Relaxed structures from a DFT study of Ru on Mo's site beside a vacancy of S in free-standing monolayer 2H-MoS2

They can include metastable forms and reference structures, such as a clean host or a free molecule. Learned potentials proposed many of the starting structures, and made any amorphous part.

A slab (Mo35RuS71, charge -1, net moment 1 μB), relaxed in HSE06:
107
Lattice="18.902 0 0 -9.451 16.3696 0 0 0 19" pbc="T T F"
S 3.205 1.832 7.932
S 15.74 1.804 7.935
S -1.574 4.544 7.938
S 1.598 4.532 7.944
S 7.768 15.403 7.883
S -7.863 15.498 7.942
S 0.013 1.72 7.955
S 6.323 1.832 7.998
S 9.459 1.825 8.015
S 12.598 1.821 7.996
S 14.179 4.547 8
S 4.745 4.561 7.999
S 7.888 4.557 8.021
S 11.032 4.554 8.02
S -3.151 7.271 8.006
S 0.003 7.274 7.99
S 3.153 7.268 8.005
S 6.307 7.283 8.021
S 9.457 7.283 8.026
S 12.604 7.281 8.02
S -4.73 10.008 8.016
S -1.579 9.999 8.008
S 1.57 9.996 8.008
S 4.717 9.99 8.015
S 7.876 10.007 8.014
S 11.027 10.014 8.015
S -6.303 12.749 7.992
S -3.148 12.729 8.005
S -0.006 12.724 8.008
S 3.129 12.715 8.002
S 6.266 12.704 7.985
S 9.449 12.743 7.981
S 4.682 15.441 7.977
S -4.689 15.458 7.964
S -1.563 15.459 8.001
S 1.562 15.454 8.004
Ru 9.323 16.232 9.343
Mo -1.526 2.715 9.425
Mo 1.574 2.692 9.416
Mo 6.31 0.002 9.537
Mo 3.201 0.053 9.485
Mo 4.732 2.741 9.53
Mo 14.195 2.719 9.526
Mo -3.129 5.433 9.535
Mo 0.01 5.426 9.508
Mo 3.143 5.437 9.535
Mo -1.571 8.173 9.547
Mo 1.573 8.172 9.548
Mo 9.449 10.938 9.55
Mo 4.705 13.631 9.537
Mo -7.882 13.701 9.507
Mo -4.727 13.657 9.537
Mo 7.842 13.655 9.501
Mo 3.142 16.368 9.541
Mo 6.287 16.35 9.488
Mo 9.452 0 9.556
Mo 7.884 2.733 9.561
Mo 11.038 2.729 9.56
Mo 6.307 5.464 9.563
Mo 9.46 5.463 9.571
Mo 12.614 5.457 9.561
Mo -4.72 8.184 9.562
Mo 4.72 8.176 9.564
Mo 7.88 8.195 9.569
Mo 11.032 8.197 9.569
Mo -6.306 10.937 9.556
Mo -3.151 10.914 9.557
Mo -0.005 10.906 9.556
Mo 3.141 10.905 9.558
Mo 6.293 10.911 9.556
Mo -1.576 13.642 9.553
Mo 1.567 13.636 9.554
S 3.093 1.838 11.047
S 15.844 1.811 11.026
S 1.532 4.445 11.043
S 7.883 15.519 11.005
S -7.948 15.631 10.958
S 6.292 1.819 11.091
S 9.459 1.819 11.106
S 12.631 1.815 11.091
S -1.513 4.46 11.05
S 4.714 4.543 11.092
S 7.879 4.549 11.113
S 11.042 4.546 11.111
S 14.207 4.525 11.087
S -3.134 7.247 11.094
S 0.002 7.233 11.077
S 3.134 7.244 11.099
S 6.3 7.279 11.114
S 9.458 7.286 11.117
S 12.612 7.277 11.112
S -4.73 10.015 11.104
S -1.578 9.99 11.101
S 1.568 9.987 11.102
S 4.718 10 11.107
S 7.88 10.027 11.106
S 11.023 10.033 11.104
S -3.161 12.741 11.095
S -0.007 12.727 11.103
S 3.143 12.728 11.1
S 6.296 12.749 11.083
S -6.328 12.79 11.08
S 9.445 12.796 11.063
S -4.734 15.482 11.072
S -1.579 15.463 11.098
S 1.577 15.459 11.099
S 4.729 15.463 11.067

A slab (Mo35RuS71, charge -2), relaxed in r2SCAN+rVV10:
107
Lattice="19.0338 0 0 -9.5169 16.4837 0 0 0 19" pbc="T T F"
S 3.183 1.821 7.936
S 15.81 1.84 7.931
S 1.591 4.582 7.932
S -7.814 15.513 7.868
S 7.879 15.585 7.925
S -0.009 1.681 7.984
S 6.347 1.838 7.992
S 9.51 1.837 8.013
S 12.67 1.843 7.999
S -1.592 4.543 7.96
S 4.762 4.583 7.994
S 7.93 4.585 8.019
S 11.097 4.586 8.022
S 14.265 4.589 8.001
S -3.168 7.309 8.007
S 0 7.327 7.983
S 3.176 7.325 8.002
S 6.345 7.334 8.019
S 9.515 7.335 8.027
S 12.688 7.331 8.023
S -4.748 10.058 8.013
S -1.581 10.064 8.006
S 1.588 10.07 8.004
S 4.761 10.076 8.014
S 7.93 10.086 8.016
S 11.104 10.08 8.015
S -6.309 12.796 7.98
S -3.152 12.803 7.998
S 0.002 12.81 8.003
S 3.162 12.813 8.001
S 6.337 12.831 7.99
S 9.516 12.838 7.983
S -4.714 15.551 7.965
S -1.575 15.561 7.999
S 1.569 15.563 7.997
S 4.708 15.557 7.952
Ru 9.602 16.255 9.342
Mo 1.533 2.75 9.409
Mo 17.448 2.676 9.436
Mo 15.78 0.046 9.49
Mo 4.739 2.743 9.527
Mo 14.273 2.756 9.54
Mo -3.154 5.464 9.546
Mo 0.013 5.472 9.512
Mo 3.153 5.475 9.537
Mo -4.736 13.731 9.54
Mo 4.748 13.748 9.542
Mo -7.891 13.758 9.504
Mo 7.918 13.797 9.516
Mo -6.317 16.477 9.486
Mo -3.165 16.48 9.541
Mo 3.159 16.477 9.542
Mo 9.513 -0.002 9.561
Mo 7.92 2.747 9.566
Mo 11.095 2.748 9.568
Mo 6.337 5.496 9.566
Mo 9.513 5.5 9.579
Mo 12.69 5.498 9.571
Mo -4.746 8.23 9.571
Mo -1.578 8.228 9.554
Mo 1.582 8.233 9.551
Mo 4.753 8.242 9.568
Mo 7.928 8.256 9.576
Mo 11.103 8.254 9.577
Mo -6.333 10.989 9.561
Mo -3.162 10.981 9.563
Mo 0.003 10.981 9.56
Mo 3.169 10.988 9.562
Mo 6.345 11.01 9.563
Mo 9.518 11.019 9.556
Mo -1.579 13.729 9.557
Mo 1.581 13.733 9.557
S 3.061 1.836 11.026
S -7.933 15.631 11.018
S 7.967 15.728 10.99
S 6.312 1.826 11.103
S 9.507 1.828 11.12
S 12.697 1.826 11.106
S 15.918 1.839 11.067
S -1.523 4.465 11.051
S 1.53 4.485 11.065
S 4.729 4.559 11.096
S 7.917 4.577 11.125
S 11.104 4.578 11.128
S 14.295 4.57 11.108
S -3.148 7.29 11.113
S 0.003 7.286 11.09
S 3.155 7.3 11.109
S 6.336 7.328 11.125
S 9.514 7.337 11.132
S 12.695 7.329 11.128
S -4.748 10.069 11.12
S -1.579 10.057 11.115
S 1.587 10.06 11.114
S 4.759 10.083 11.119
S 7.935 10.106 11.119
S 11.101 10.102 11.119
S -6.338 12.844 11.094
S -3.166 12.818 11.112
S 0.003 12.814 11.115
S 3.175 12.826 11.108
S 6.361 12.875 11.096
S 9.521 12.892 11.072
S -4.763 15.573 11.077
S -1.592 15.566 11.11
S 1.585 15.567 11.11
S 4.752 15.58 11.091

A slab (Mo35RuS71, charge -2, net moment 2 μB), relaxed in r2SCAN+rVV10:
107
Lattice="19.0338 0 0 -9.5169 16.4837 0 0 0 19" pbc="T T F"
S -0.007 1.734 7.94
S 3.173 1.833 7.932
S 15.841 1.844 7.93
S -1.6 4.578 7.926
S 1.588 4.575 7.929
S -7.851 15.524 7.879
S 7.892 15.565 7.908
S 6.348 1.837 7.991
S 9.515 1.838 8.01
S 12.679 1.84 7.991
S 4.756 4.58 7.993
S 7.927 4.581 8.016
S 11.099 4.582 8.016
S 14.267 4.586 7.99
S -3.173 7.321 7.993
S -0.001 7.339 7.971
S 3.172 7.319 7.995
S 6.343 7.325 8.012
S 9.514 7.328 8.018
S 12.687 7.326 8.012
S -4.752 10.065 8.004
S -1.584 10.073 7.995
S 1.588 10.074 7.996
S 4.757 10.071 8.005
S 7.927 10.073 8.004
S 11.106 10.07 8.003
S -6.318 12.8 7.972
S -3.156 12.812 7.992
S 0.003 12.82 7.998
S 3.165 12.817 7.994
S 6.332 12.818 7.974
S 9.518 12.819 7.961
S -4.726 15.56 7.966
S -1.576 15.567 7.997
S 1.578 15.569 7.997
S 4.732 15.567 7.961
Ru 9.576 16.341 9.318
Mo -1.542 2.747 9.417
Mo 1.518 2.745 9.427
Mo 3.18 0.003 9.482
Mo 6.347 0.001 9.539
Mo 12.688 0.003 9.539
Mo 15.837 0.034 9.484
Mo 4.739 2.742 9.525
Mo 14.285 2.752 9.526
Mo -3.155 5.476 9.53
Mo -0.007 5.48 9.495
Mo 3.149 5.471 9.532
Mo -1.582 8.236 9.54
Mo 1.582 8.236 9.54
Mo -6.339 10.994 9.549
Mo 6.344 11.004 9.549
Mo 9.518 11.006 9.542
Mo -7.911 13.747 9.49
Mo -4.747 13.734 9.532
Mo 4.758 13.745 9.533
Mo 7.927 13.764 9.493
Mo 9.517 0.002 9.557
Mo 7.922 2.745 9.562
Mo 11.106 2.746 9.563
Mo 6.332 5.491 9.561
Mo 9.513 5.496 9.571
Mo 12.693 5.494 9.561
Mo -4.749 8.235 9.558
Mo 4.749 8.237 9.559
Mo 7.927 8.248 9.565
Mo 11.103 8.247 9.565
Mo -3.166 10.987 9.552
Mo 0.002 10.987 9.551
Mo 3.171 10.99 9.552
Mo -1.581 13.735 9.551
Mo 1.586 13.737 9.551
S 3.062 1.834 11.029
S 15.96 1.85 11.037
S -7.968 15.646 10.99
S 7.999 15.691 10.968
S 6.314 1.827 11.099
S 9.514 1.831 11.115
S 12.714 1.829 11.099
S -1.527 4.498 11.054
S 1.515 4.5 11.056
S 4.726 4.56 11.093
S 7.918 4.575 11.118
S 11.109 4.576 11.119
S 14.3 4.568 11.093
S -3.151 7.299 11.098
S -0.002 7.294 11.076
S 3.151 7.298 11.097
S 6.334 7.325 11.115
S 9.514 7.334 11.121
S 12.696 7.326 11.116
S -4.754 10.075 11.107
S -1.582 10.062 11.102
S 1.586 10.063 11.102
S 4.758 10.08 11.106
S 7.932 10.096 11.105
S 11.102 10.094 11.105
S -6.352 12.847 11.081
S -3.172 12.823 11.1
S 0.003 12.819 11.106
S 3.181 12.828 11.099
S 6.366 12.863 11.081
S 9.519 12.874 11.059
S -4.776 15.579 11.068
S -1.593 15.568 11.104
S 1.595 15.57 11.104
S 4.779 15.586 11.072

A slab (Mo35RuS71), relaxed in HSE06:
107
Lattice="18.902 0 0 -9.451 16.3696 0 0 0 19" pbc="T T F"
S -0.001 1.749 7.91
S 3.139 1.833 7.946
S 15.761 1.833 7.946
S -1.592 4.531 7.921
S 1.591 4.532 7.92
S 9.45 12.719 7.948
S -7.831 15.444 7.893
S 7.829 15.444 7.893
S 6.299 1.828 7.995
S 9.45 1.826 8.013
S 12.601 1.828 7.995
S 4.729 4.544 7.993
S 7.875 4.547 8.014
S 11.025 4.547 8.014
S 14.171 4.544 7.993
S -3.156 7.264 7.986
S -0.001 7.287 7.956
S 3.154 7.264 7.986
S 6.301 7.269 8.005
S 9.45 7.269 8.011
S 12.599 7.269 8.004
S -4.726 9.995 7.994
S -1.578 10.006 7.984
S 1.576 10.006 7.984
S 4.724 9.995 7.994
S 7.873 9.994 7.991
S 11.027 9.994 7.991
S -6.286 12.72 7.965
S -3.145 12.731 7.987
S -0.001 12.736 7.993
S 3.143 12.731 7.987
S 6.285 12.72 7.966
S -4.71 15.463 7.97
S -1.571 15.467 7.998
S 1.569 15.467 7.998
S 4.708 15.463 7.97
Ru 9.45 16.272 9.311
Mo -1.48 2.74 9.431
Mo 1.478 2.74 9.431
Mo 3.134 0.011 9.484
Mo 6.293 0.006 9.536
Mo 12.606 0.006 9.536
Mo 15.766 0.011 9.484
Mo 4.702 2.728 9.527
Mo 14.198 2.728 9.527
Mo -3.133 5.432 9.524
Mo -0.001 5.435 9.472
Mo 3.131 5.432 9.524
Mo -4.722 8.176 9.544
Mo -1.575 8.177 9.521
Mo 1.573 8.177 9.521
Mo 4.72 8.177 9.544
Mo -6.304 10.917 9.533
Mo -3.152 10.913 9.536
Mo -0.001 10.911 9.534
Mo 3.15 10.913 9.536
Mo 6.302 10.917 9.533
Mo 9.45 10.921 9.525
Mo -4.73 13.645 9.522
Mo -1.578 13.644 9.541
Mo 1.576 13.644 9.541
Mo 4.728 13.646 9.522
Mo -7.875 13.663 9.477
Mo 7.873 13.663 9.477
Mo 9.45 0.003 9.552
Mo 7.867 2.728 9.558
Mo 11.033 2.728 9.558
Mo 6.292 5.454 9.554
Mo 9.45 5.455 9.563
Mo 12.608 5.454 9.554
Mo 7.873 8.185 9.552
Mo 11.027 8.185 9.552
S 3.031 1.834 11.021
S 15.868 1.834 11.021
S -1.498 4.48 11.045
S 1.496 4.48 11.045
S -0.001 7.241 11.047
S 9.45 12.773 11.039
S -7.952 15.553 10.958
S 7.951 15.553 10.957
S 6.269 1.817 11.092
S 9.45 1.818 11.104
S 12.631 1.817 11.091
S 4.697 4.533 11.086
S 7.866 4.546 11.107
S 11.034 4.546 11.107
S 14.203 4.533 11.085
S -3.131 7.251 11.077
S 3.129 7.251 11.077
S 6.291 7.276 11.099
S 9.45 7.281 11.104
S 12.609 7.276 11.099
S -4.727 10.006 11.084
S -1.575 9.992 11.077
S 1.573 9.992 11.077
S 4.725 10.006 11.084
S 7.879 10.02 11.085
S 11.021 10.02 11.085
S -3.161 12.736 11.08
S -0.001 12.729 11.085
S 3.159 12.736 11.081
S -6.323 12.761 11.06
S 6.321 12.761 11.06
S -4.757 15.474 11.058
S -1.586 15.462 11.091
S 1.584 15.462 11.091
S 4.755 15.474 11.058

A slab (Mo35RuS71, charge -1, net moment 1 μB), relaxed in HSE06:
107
Lattice="18.902 0 0 -9.451 16.3696 0 0 0 19" pbc="T T F"
S 0 1.72 7.924
S 3.172 1.818 7.928
S 15.732 1.817 7.928
S -1.585 4.547 7.926
S 1.586 4.547 7.926
S -7.816 15.444 7.896
S 7.812 15.44 7.894
S 6.309 1.828 7.989
S 9.452 1.826 8.008
S 12.594 1.827 7.99
S 4.732 4.553 7.99
S 7.878 4.553 8.012
S 11.025 4.553 8.012
S 14.172 4.552 7.99
S -3.152 7.271 7.994
S 0 7.288 7.972
S 3.152 7.271 7.994
S 6.301 7.279 8.009
S 9.451 7.279 8.015
S 12.601 7.278 8.01
S -4.722 9.999 8.004
S -1.575 10.005 7.997
S 1.575 10.005 7.997
S 4.722 9.999 8.004
S 7.874 10.005 8.001
S 11.028 10.005 8.001
S -6.283 12.724 7.975
S -3.139 12.727 7.994
S 0 12.731 7.999
S 3.138 12.726 7.994
S 6.281 12.722 7.974
S 9.451 12.734 7.963
S -4.693 15.454 7.965
S -1.565 15.461 7.996
S 1.565 15.461 7.996
S 4.693 15.454 7.966
Ru 9.446 16.23 9.321
Mo -1.523 2.72 9.406
Mo 1.525 2.719 9.404
Mo 3.167 0.015 9.478
Mo 6.304 0.003 9.531
Mo 9.451 0.002 9.55
Mo 12.598 0.003 9.532
Mo 15.736 0.012 9.479
Mo 4.714 2.731 9.518
Mo 14.189 2.73 9.518
Mo -3.133 5.436 9.524
Mo 0.001 5.442 9.489
Mo 3.134 5.436 9.524
Mo -1.572 8.179 9.535
Mo 1.572 8.179 9.535
Mo -6.3 10.922 9.543
Mo -3.147 10.913 9.547
Mo 0 10.911 9.546
Mo 3.147 10.913 9.547
Mo 6.299 10.921 9.543
Mo 9.451 10.931 9.534
Mo -4.719 13.646 9.527
Mo -1.573 13.643 9.545
Mo 1.573 13.642 9.545
Mo 4.719 13.644 9.527
Mo -7.865 13.672 9.487
Mo 7.864 13.67 9.487
Mo 7.872 2.731 9.553
Mo 11.031 2.73 9.553
Mo 6.295 5.459 9.553
Mo 9.451 5.46 9.562
Mo 12.608 5.458 9.553
Mo -4.719 8.18 9.552
Mo 4.72 8.18 9.551
Mo 7.875 8.192 9.557
Mo 11.028 8.192 9.557
S 3.058 1.831 11.018
S 15.846 1.831 11.018
S -1.51 4.46 11.037
S 1.512 4.46 11.036
S 9.451 12.788 11.046
S -7.925 15.563 10.966
S 7.923 15.559 10.968
S 6.275 1.819 11.084
S 9.451 1.82 11.099
S 12.627 1.818 11.084
S 4.7 4.534 11.079
S 7.868 4.547 11.104
S 11.035 4.547 11.104
S 14.203 4.533 11.08
S -3.132 7.248 11.085
S 0 7.242 11.063
S 3.132 7.248 11.084
S 6.294 7.277 11.102
S 9.451 7.284 11.106
S 12.609 7.277 11.102
S -4.725 10.008 11.094
S -1.573 9.994 11.09
S 1.573 9.993 11.09
S 4.724 10.007 11.094
S 7.88 10.027 11.092
S 11.022 10.027 11.092
S -3.155 12.738 11.088
S 0 12.731 11.094
S 3.155 12.737 11.088
S -6.315 12.767 11.068
S 6.315 12.766 11.068
S -4.74 15.475 11.059
S -1.581 15.464 11.091
S 1.581 15.464 11.091
S 4.74 15.474 11.059

A slab (Mo35RuS71, charge +1, net moment 1 μB), relaxed in rev-vdW-DF2:
107
Lattice="19.0201 0 0 -9.5101 16.4719 0 0 0 19" pbc="T T F"
S -0.001 1.791 7.914
S 3.162 1.851 7.916
S 15.857 1.851 7.918
S -1.605 4.559 7.912
S 1.604 4.56 7.91
S 0 7.319 7.946
S -6.335 12.804 7.944
S 6.334 12.804 7.945
S 9.51 12.8 7.933
S -7.909 15.547 7.882
S 7.907 15.548 7.883
S -4.748 15.561 7.943
S 4.748 15.561 7.946
S 6.338 1.842 7.965
S 9.51 1.839 7.978
S 12.682 1.842 7.967
S 4.76 4.576 7.966
S 7.926 4.579 7.981
S 11.094 4.579 7.982
S 14.26 4.575 7.968
S -3.177 7.312 7.963
S 3.177 7.313 7.962
S 6.343 7.318 7.976
S 9.51 7.318 7.981
S 12.677 7.317 7.977
S -4.759 10.061 7.968
S -1.588 10.064 7.961
S 1.588 10.064 7.961
S 4.758 10.061 7.968
S 7.925 10.059 7.966
S 11.095 10.059 7.966
S -3.168 12.81 7.958
S 0 12.814 7.964
S 3.168 12.811 7.96
S -1.583 15.565 7.965
S 1.584 15.565 7.967
Mo 1.532 2.742 9.449
Ru 9.51 16.424 9.352
Mo 3.142 0.012 9.48
Mo 6.331 0.009 9.525
Mo 9.51 0.005 9.539
Mo 12.689 0.009 9.527
Mo 15.878 0.012 9.482
Mo -1.532 2.741 9.45
Mo 4.735 2.745 9.526
Mo 7.919 2.748 9.545
Mo 11.101 2.748 9.546
Mo 14.285 2.745 9.529
Mo -3.16 5.473 9.526
Mo 0 5.455 9.484
Mo 3.159 5.473 9.524
Mo 6.336 5.489 9.545
Mo 12.684 5.489 9.547
Mo -1.585 8.225 9.523
Mo 1.585 8.225 9.523
Mo 4.754 8.231 9.539
Mo 7.925 8.237 9.545
Mo 11.095 8.237 9.546
Mo 14.266 8.231 9.54
Mo -3.173 10.981 9.53
Mo 0 10.978 9.528
Mo 3.172 10.981 9.531
Mo 6.347 10.988 9.531
Mo 9.51 10.989 9.525
Mo 12.673 10.988 9.53
Mo -4.763 13.732 9.515
Mo -1.589 13.73 9.53
Mo 1.588 13.73 9.531
Mo 4.763 13.732 9.517
Mo -7.93 13.751 9.485
Mo 7.93 13.75 9.486
Mo 9.51 5.491 9.552
S 3.078 1.832 11.048
S -7.997 15.65 10.999
S 7.998 15.649 11
S 6.317 1.829 11.101
S 9.509 1.831 11.112
S 12.702 1.83 11.104
S 15.942 1.832 11.051
S -1.535 4.51 11.06
S 1.535 4.51 11.059
S 4.738 4.567 11.101
S 7.919 4.574 11.117
S 11.1 4.575 11.118
S 14.282 4.567 11.104
S -3.159 7.305 11.097
S 0 7.284 11.073
S 3.158 7.304 11.096
S 6.336 7.322 11.113
S 9.51 7.325 11.117
S 12.684 7.322 11.114
S -4.759 10.072 11.1
S -1.585 10.058 11.094
S 1.584 10.057 11.094
S 4.758 10.071 11.101
S 7.929 10.079 11.104
S 11.091 10.08 11.104
S -6.36 12.841 11.08
S -3.181 12.819 11.093
S -0.001 12.812 11.096
S 3.18 12.818 11.094
S 6.361 12.841 11.081
S 9.51 12.846 11.067
S -4.788 15.572 11.07
S -1.595 15.561 11.098
S 1.594 15.561 11.099
S 4.788 15.572 11.072

A slab (Mo35RuS71), relaxed in rev-vdW-DF2:
107
Lattice="19.0201 0 0 -9.5101 16.4719 0 0 0 19" pbc="T T F"
S 0.001 1.766 7.893
S 3.16 1.846 7.926
S 15.861 1.846 7.926
S -1.598 4.565 7.907
S 1.599 4.566 7.907
S 0 7.333 7.946
S -6.328 12.801 7.948
S 6.327 12.801 7.948
S 9.51 12.799 7.932
S -7.882 15.541 7.876
S 7.883 15.541 7.875
S -4.74 15.56 7.949
S 4.74 15.56 7.949
S 6.339 1.84 7.973
S 9.51 1.838 7.989
S 12.682 1.84 7.973
S 4.757 4.576 7.974
S 7.924 4.577 7.992
S 11.096 4.577 7.992
S 14.264 4.575 7.973
S -3.173 7.314 7.97
S 3.174 7.314 7.97
S 6.34 7.317 7.985
S 9.51 7.316 7.99
S 12.68 7.317 7.985
S -4.755 10.06 7.977
S -1.587 10.069 7.969
S 1.587 10.07 7.969
S 4.754 10.06 7.977
S 7.923 10.058 7.973
S 11.097 10.058 7.973
S -3.165 12.811 7.969
S 0 12.816 7.975
S 3.165 12.811 7.969
S -1.581 15.564 7.976
S 1.581 15.564 7.976
Ru 9.51 16.382 9.317
Mo -1.494 2.758 9.437
Mo 1.495 2.758 9.437
Mo 3.155 0.012 9.483
Mo 6.334 0.007 9.534
Mo 9.51 0.004 9.549
Mo 12.687 0.007 9.534
Mo 15.866 0.012 9.483
Mo 4.733 2.745 9.527
Mo 14.288 2.745 9.527
Mo -3.151 5.47 9.527
Mo 0 5.47 9.483
Mo 3.151 5.47 9.528
Mo -4.75 8.23 9.547
Mo -1.584 8.23 9.528
Mo 1.584 8.231 9.529
Mo 4.75 8.23 9.547
Mo -6.343 10.987 9.536
Mo -3.171 10.983 9.54
Mo 0 10.982 9.538
Mo 3.17 10.983 9.54
Mo 6.343 10.988 9.536
Mo 9.51 10.99 9.527
Mo -7.925 13.749 9.481
Mo -4.759 13.733 9.523
Mo -1.587 13.731 9.541
Mo 1.587 13.731 9.541
Mo 4.759 13.733 9.523
Mo 7.925 13.749 9.481
Mo 7.917 2.746 9.555
Mo 11.104 2.746 9.555
Mo 6.332 5.489 9.553
Mo 9.51 5.49 9.561
Mo 12.689 5.489 9.553
Mo 7.924 8.237 9.553
Mo 11.097 8.237 9.552
S 3.055 1.844 11.043
S 15.966 1.844 11.042
S -8.003 15.654 10.983
S 8.003 15.654 10.983
S 6.311 1.829 11.11
S 9.51 1.831 11.121
S 12.71 1.829 11.109
S -1.511 4.509 11.07
S 1.512 4.509 11.07
S 4.728 4.563 11.106
S 7.916 4.574 11.125
S 11.104 4.574 11.125
S 14.292 4.563 11.105
S -3.152 7.299 11.102
S 0 7.29 11.076
S 3.152 7.299 11.102
S 6.332 7.321 11.12
S 9.51 7.325 11.124
S 12.688 7.321 11.12
S -4.757 10.071 11.107
S -1.584 10.059 11.102
S 1.584 10.059 11.102
S 4.756 10.071 11.108
S 7.929 10.082 11.107
S 11.091 10.082 11.107
S -6.362 12.843 11.083
S -3.18 12.819 11.102
S 0 12.813 11.107
S 3.18 12.819 11.102
S 6.362 12.844 11.083
S 9.51 12.852 11.063
S -4.786 15.573 11.078
S -1.595 15.561 11.11
S 1.595 15.562 11.109
S 4.786 15.573 11.077

A slab (Mo35RuS71, charge -1, net moment 1 μB), relaxed in rev-vdW-DF2:
107
Lattice="19.0201 0 0 -9.5101 16.4719 0 0 0 19" pbc="T T F"
S 0 1.733 7.907
S 3.187 1.834 7.911
S 15.831 1.835 7.908
S -1.596 4.565 7.905
S 1.594 4.565 7.907
S -0.001 7.326 7.947
S 9.51 12.815 7.943
S -7.866 15.541 7.875
S 7.868 15.544 7.876
S -4.726 15.551 7.942
S 4.725 15.552 7.939
S 6.346 1.839 7.969
S 9.509 1.837 7.986
S 12.672 1.839 7.967
S 4.76 4.579 7.968
S 7.925 4.58 7.991
S 11.093 4.58 7.991
S 14.258 4.579 7.967
S -3.172 7.314 7.969
S 3.171 7.314 7.97
S 6.34 7.323 7.987
S 9.509 7.324 7.994
S 12.679 7.323 7.987
S -4.754 10.061 7.981
S -1.586 10.065 7.971
S 1.585 10.065 7.971
S 4.753 10.062 7.98
S 7.923 10.068 7.98
S 11.096 10.068 7.98
S -6.324 12.805 7.954
S -3.16 12.806 7.97
S -0.001 12.809 7.974
S 3.159 12.806 7.968
S 6.325 12.806 7.953
S -1.577 15.557 7.973
S 1.575 15.558 7.971
Ru 9.513 16.343 9.325
Mo -1.537 2.727 9.412
Mo 1.535 2.727 9.414
Mo 3.188 0.017 9.478
Mo 6.342 0.002 9.53
Mo 9.509 0.001 9.546
Mo 12.677 0.002 9.528
Mo 15.83 0.019 9.475
Mo 4.741 2.745 9.52
Mo 14.277 2.746 9.518
Mo -3.152 5.469 9.52
Mo -0.001 5.466 9.485
Mo 3.151 5.469 9.521
Mo -4.749 8.231 9.548
Mo -1.582 8.227 9.529
Mo 1.581 8.227 9.529
Mo 4.747 8.231 9.548
Mo -6.34 10.991 9.541
Mo -3.167 10.98 9.542
Mo 0 10.977 9.539
Mo 3.166 10.98 9.541
Mo 6.339 10.992 9.54
Mo 9.51 11.001 9.534
Mo -4.749 13.731 9.525
Mo -1.583 13.727 9.541
Mo 1.583 13.727 9.54
Mo 4.749 13.732 9.523
Mo -7.915 13.758 9.489
Mo 7.916 13.76 9.488
Mo 7.92 2.746 9.552
Mo 11.099 2.746 9.551
Mo 6.332 5.491 9.551
Mo 9.509 5.493 9.561
Mo 12.686 5.492 9.55
Mo 7.923 8.243 9.556
Mo 11.096 8.243 9.556
S 3.075 1.839 11.044
S 15.943 1.84 11.042
S -7.977 15.662 10.993
S 7.977 15.666 10.99
S 6.315 1.827 11.104
S 9.51 1.829 11.117
S 12.704 1.827 11.102
S -1.522 4.484 11.054
S 1.52 4.484 11.055
S 4.727 4.563 11.098
S 7.916 4.575 11.122
S 11.103 4.575 11.122
S 14.291 4.563 11.097
S -3.15 7.292 11.1
S -0.001 7.282 11.077
S 3.149 7.293 11.101
S 6.331 7.322 11.12
S 9.509 7.329 11.125
S 12.688 7.322 11.119
S -4.753 10.07 11.11
S -1.583 10.053 11.104
S 1.582 10.054 11.104
S 4.753 10.071 11.11
S 7.927 10.09 11.11
S 11.091 10.089 11.111
S -6.354 12.848 11.088
S -3.174 12.815 11.104
S 0 12.808 11.108
S 3.174 12.816 11.103
S 6.354 12.849 11.086
S 9.509 12.869 11.067
S -4.771 15.57 11.078
S -1.591 15.558 11.108
S 1.591 15.559 11.107
S 4.77 15.571 11.076
